Relaxed structures: P6/mmm NdGa2(10-12) on I-42m Cu2CdSiTe4(001)

2 cells of NdGa2(10-12) on 2 of Cu2CdSiTe4(001), with [10-1-1] along [110]; the film is strained by +2.2% and +1.9% in the plane and −1.5% along its normal. The learned potential PET-MAD placed the film on the substrate, for up to three pairs of terminations. DFT then relaxed up to 6 Å on each side of the interface, with the rest of the substrate held and the rest of the film rigid, and the same atoms of each slab alone.

The interface (8 Cd, 16 Cu, 28 Ga, 14 Nd, 8 Si and 32 Te atoms), relaxed in r2SCAN+rVV10:
106
Lattice="6.1193 6.1193 0 -6.1193 6.1193 0 0 0 48" pbc="T T F"
Te -1.181 1.543 6.739
Te 1.202 4.6 6.735
Cu -3.065 6.151 6.731
Cu 3.054 6.152 6.731
Te -1.181 7.663 6.739
Te 1.202 10.719 6.735
Cd 3.054 3.055 8.275
Cd 3.054 9.174 8.275
Si -0.002 0.001 8.371
Si -0.002 6.121 8.371
Te -1.428 4.713 9.939
Te 4.691 4.713 9.939
Te -4.696 7.525 9.945
Te 1.423 7.525 9.945
Cu 0 3.06 11.293
Cu -3.06 6.119 11.293
Cu 3.06 6.119 11.293
Cu 0 9.179 11.293
Te -1.655 1.655 12.649
Te -4.465 4.465 12.649
Te 1.655 4.465 12.649
Te -1.655 7.774 12.649
Cd 0 0 14.24
Si -3.06 3.06 14.24
Si 3.06 3.06 14.24
Cd 0 6.119 14.24
Te 1.655 1.655 15.831
Te -1.655 4.465 15.831
Te 4.465 4.465 15.831
Te 1.655 7.774 15.831
Cu 0 3.06 17.187
Cu -3.06 6.119 17.187
Cu 3.06 6.119 17.187
Cu 0 9.179 17.187
Te -1.405 1.405 18.543
Te -4.714 4.714 18.543
Te 1.405 4.714 18.543
Te -1.405 7.524 18.543
Si 0 0 20.134
Cd -3.06 3.06 20.134
Cd 3.06 3.06 20.134
Si 0 6.119 20.134
Te 1.405 1.405 21.725
Te -1.405 4.714 21.725
Te 4.714 4.714 21.725
Te 1.405 7.524 21.725
Cu 0 3.06 23.081
Cu -3.06 6.119 23.081
Cu 3.06 6.119 23.081
Cu 0 9.179 23.081
Te -1.676 7.816 24.389
Te 4.454 7.771 24.409
Te 1.64 4.437 24.485
Te -4.437 4.477 24.54
Cd -0.491 5.743 25.889
Cd 0.375 0.444 26.03
Si -3.097 9.077 26.13
Si -2.929 3.056 26.166
Te 1.377 7.588 27.249
Te 4.452 4.825 27.316
Te 0.2 2.718 28.063
Te -2.754 5.897 28.059
Cu -2.281 3.372 28.435
Cu 0.1 9.454 28.429
Nd -2.966 8.787 29.252
Nd 0.108 5.692 29.383
Ga 2.49 8.048 29.926
Ga -0.49 11.156 30.126
Ga 3.235 5.711 30.722
Ga 0.137 8.753 30.767
Nd -0.678 1.86 30.993
Nd -3.695 4.861 30.988
Ga 1.636 4.133 31.732
Ga -1.443 7.172 31.78
Ga -3.773 7.906 32.243
Ga -0.701 4.852 32.3
Nd 1.597 7.18 32.963
Nd -1.499 10.195 33.004
Ga -2.237 3.319 33.482
Ga -5.269 6.411 33.536
Ga 4.681 7.17 34.146
Ga 1.649 10.269 34.223
Nd 0.849 3.348 34.75
Nd -2.211 6.408 34.75
Ga 3.149 5.648 35.358
Ga 0.089 8.708 35.358
Ga 0.86 6.419 35.966
Ga -2.2 9.478 35.966
Nd 3.206 8.76 36.631
Nd 0.146 11.82 36.631
Ga -0.669 4.891 37.281
Ga -3.728 7.95 37.281
Ga 0.184 2.681 38.153
Ga -2.876 5.741 38.153
Nd 2.462 4.958 38.412
Nd -0.598 8.017 38.412
Ga 4.636 7.131 39.033
Ga 1.577 10.191 39.033
Ga 2.31 7.865 39.625
Ga -0.749 10.924 39.625
Nd -1.534 4.021 40.451
Nd -4.594 7.081 40.451
Ga 0.649 6.203 40.599
Ga -2.411 9.263 40.599
Ga 1.344 3.838 41.127
Ga -1.715 6.898 41.127

The strained slab of P6/mmm NdGa2(10-12) alone (28 Ga and 14 Nd atoms), relaxed in r2SCAN+rVV10:
42
Lattice="6.1193 6.1193 0 -6.1193 6.1193 0 0 0 25.6" pbc="T T F"
Nd 0.246 5.731 7.026
Nd -2.813 8.791 7.026
Ga 2.609 8.094 7.607
Ga -0.451 11.153 7.607
Ga 3.206 5.632 7.755
Ga 0.147 8.691 7.755
Nd -0.643 1.782 8.634
Nd -3.703 4.842 8.634
Ga 1.661 4.087 9.185
Ga -1.399 7.147 9.184
Ga -0.66 4.826 9.827
Ga -3.719 7.885 9.827
Nd 1.629 7.114 10.494
Nd -1.431 10.175 10.494
Ga -2.218 3.267 10.994
Ga -5.278 6.326 10.994
Ga 4.74 7.165 11.741
Ga 1.68 10.224 11.74
Nd 0.89 3.317 12.28
Nd -2.17 6.376 12.28
Ga 3.19 5.617 12.889
Ga 0.13 8.677 12.889
Ga 0.901 6.387 13.497
Ga -2.159 9.447 13.497
Nd 3.247 8.729 14.162
Nd 0.187 11.789 14.162
Ga -0.628 4.859 14.811
Ga -3.687 7.919 14.811
Ga 0.225 2.65 15.683
Ga -2.835 5.709 15.683
Nd 2.503 4.926 15.943
Nd -0.557 7.986 15.943
Ga 4.677 7.1 16.563
Ga 1.618 10.159 16.563
Ga 2.351 7.833 17.156
Ga -0.708 10.893 17.156
Nd -1.493 3.99 17.981
Nd -4.553 7.049 17.981
Ga 0.69 6.172 18.13
Ga -2.37 9.231 18.13
Ga 1.385 3.807 18.657
Ga -1.674 6.866 18.657

The interface (8 Cd, 16 Cu, 28 Ga, 14 Nd, 8 Si and 32 Te atoms), relaxed in r2SCAN+rVV10:
106
Lattice="6.1193 6.1193 0 -6.1193 6.1193 0 0 0 50.4" pbc="T T F"
Te -1.181 1.543 7.659
Te 1.202 4.6 7.656
Cu -3.065 6.151 7.652
Cu 3.054 6.152 7.652
Te -1.181 7.663 7.659
Te 1.202 10.719 7.656
Cd 3.054 3.055 9.196
Cd 3.054 9.174 9.196
Si -0.002 0.001 9.292
Si -0.002 6.121 9.292
Te -1.428 4.713 10.86
Te 4.691 4.713 10.86
Te -4.696 7.525 10.865
Te 1.423 7.525 10.865
Cu 0 3.06 12.214
Cu -3.06 6.119 12.214
Cu 3.06 6.119 12.214
Cu 0 9.179 12.214
Te -1.655 1.655 13.569
Te -4.465 4.465 13.569
Te 1.655 4.465 13.569
Te -1.655 7.774 13.569
Cd 0 0 15.161
Si -3.06 3.06 15.161
Si 3.06 3.06 15.161
Cd 0 6.119 15.161
Te 1.655 1.655 16.752
Te -1.655 4.465 16.752
Te 4.465 4.465 16.752
Te 1.655 7.774 16.752
Cu 0 3.06 18.108
Cu -3.06 6.119 18.108
Cu 3.06 6.119 18.108
Cu 0 9.179 18.108
Te -1.405 1.405 19.463
Te -4.714 4.714 19.463
Te 1.405 4.714 19.463
Te -1.405 7.524 19.463
Si 0 0 21.055
Cd -3.06 3.06 21.055
Cd 3.06 3.06 21.055
Si 0 6.119 21.055
Te 1.405 1.405 22.646
Te -1.405 4.714 22.646
Te 4.714 4.714 22.646
Te 1.405 7.524 22.646
Cu 0 3.06 24.002
Cu -3.06 6.119 24.002
Cu 3.06 6.119 24.002
Cu 0 9.179 24.002
Te -1.622 1.644 25.318
Te 1.648 4.473 25.366
Te -1.678 7.782 25.389
Te 1.654 10.571 25.361
Si -3.014 3.047 26.928
Cd -6.092 6.133 26.942
Si 3.026 3.077 27.011
Cd 0.11 6.251 26.971
Te -1.819 4.733 28.452
Te 1.39 1.858 28.6
Te 2.049 7.54 28.562
Te -1.532 10.518 28.555
Cu 0.054 8.776 29.512
Cu -0.349 3.258 29.976
Ga -1.469 7.222 31.005
Ga 1.477 10.312 31.091
Ga -2.105 4.706 31.337
Nd -4.397 7.118 31.634
Ga 0.891 7.871 31.645
Nd -1.395 10.077 31.767
Ga -0.475 3.078 32.375
Ga 2.564 6.184 32.465
Ga 4.829 6.946 33.147
Ga 1.775 3.919 33.181
Nd -0.429 6.028 33.678
Nd 2.713 9.159 33.696
Ga 0.393 11.425 33.995
Ga -2.714 8.382 34.098
Ga -3.536 6.152 34.847
Ga -0.471 9.223 34.875
Nd 0.335 2.276 35.43
Nd 3.427 5.315 35.502
Ga -1.978 4.6 36.042
Ga 1.082 7.659 36.042
Ga 0.311 5.37 36.65
Ga 3.371 8.43 36.65
Nd -1.989 7.67 37.258
Nd 1.071 10.73 37.258
Ga 1.823 3.86 37.95
Ga 4.882 6.92 37.95
Ga 1.034 1.588 38.605
Ga 4.094 4.648 38.605
Nd -1.252 3.869 39.085
Nd 1.808 6.929 39.085
Ga -3.547 6.172 39.816
Ga -0.487 9.231 39.816
Ga -1.235 6.919 40.456
Ga 1.824 9.979 40.456
Nd 2.584 3.095 41.058
Nd 5.643 6.155 41.058
Ga 0.303 5.377 41.843
Ga 3.362 8.437 41.843
Ga -0.305 2.922 42.038
Ga 2.755 5.981 42.038
Nd -2.655 5.283 42.631
Nd 0.404 8.343 42.631

The strained slab of P6/mmm NdGa2(10-12) alone (28 Ga and 14 Nd atoms), relaxed in r2SCAN+rVV10:
42
Lattice="6.1193 6.1193 0 -6.1193 6.1193 0 0 0 25.6" pbc="T T F"
Ga -1.563 7.259 6.982
Ga 1.497 10.319 6.982
Ga -2.239 4.876 7.58
Ga 0.82 7.936 7.58
Nd -4.387 7.024 7.801
Nd -1.328 10.084 7.802
Ga -0.543 3.18 8.488
Ga 2.517 6.239 8.488
Ga 1.766 3.931 9.092
Ga 4.825 6.99 9.092
Nd -0.413 6.109 9.705
Nd 2.647 9.169 9.704
Ga -2.751 8.448 10.142
Ga 0.308 11.508 10.143
Ga -3.553 6.191 10.888
Ga -0.494 9.25 10.887
Nd 0.33 2.308 11.509
Nd 3.389 5.368 11.509
Ga -2.002 4.64 12.076
Ga 1.057 7.699 12.076
Ga 0.287 5.41 12.684
Ga 3.347 8.47 12.684
Nd -2.013 7.71 13.293
Nd 1.046 10.77 13.293
Ga 1.798 3.9 13.984
Ga 4.858 6.96 13.984
Ga 1.01 1.628 14.639
Ga 4.069 4.688 14.639
Nd -1.276 3.909 15.119
Nd 1.783 6.969 15.119
Ga -3.571 6.212 15.85
Ga -0.512 9.271 15.85
Ga -1.26 6.959 16.49
Ga 1.8 10.019 16.49
Nd 2.559 3.135 17.092
Nd 5.619 6.195 17.092
Ga 0.279 5.417 17.877
Ga 3.338 8.477 17.877
Ga -0.329 2.962 18.073
Ga 2.731 6.021 18.073
Nd -2.68 5.323 18.665
Nd 0.38 8.383 18.665
